Relaxed crystal structures

La3MnGaSe7 (P63), relaxed in r2SCAN+rVV10:
{"group": "P6_3", "cell": {"a": 10.582, "c": 6.333}, "sites": [["La", "6c", 0.1472, 0.3749, 0], ["Mn", "2a", 0, 0, 0.2834], ["Ga", "2b", "1/3", "2/3", 0.4138], ["Se", "2b", "1/3", "2/3", 0.7867], ["Se", "6c", 0.0923, 0.5734, 0.2699], ["Se", "6c", 0.0955, 0.2395, 0.5421]]}

Ag3Zn4F12 (Im-3), relaxed in r2SCAN+rVV10:
{"group": "Im-3", "cell": {"a": 7.843}, "sites": [["Ag", "6b", 0, 0.5, 0.5], ["Zn", "8c", 0.25, 0.25, 0.25], ["F", "24g", 0, 0.2093, 0.2968]]}
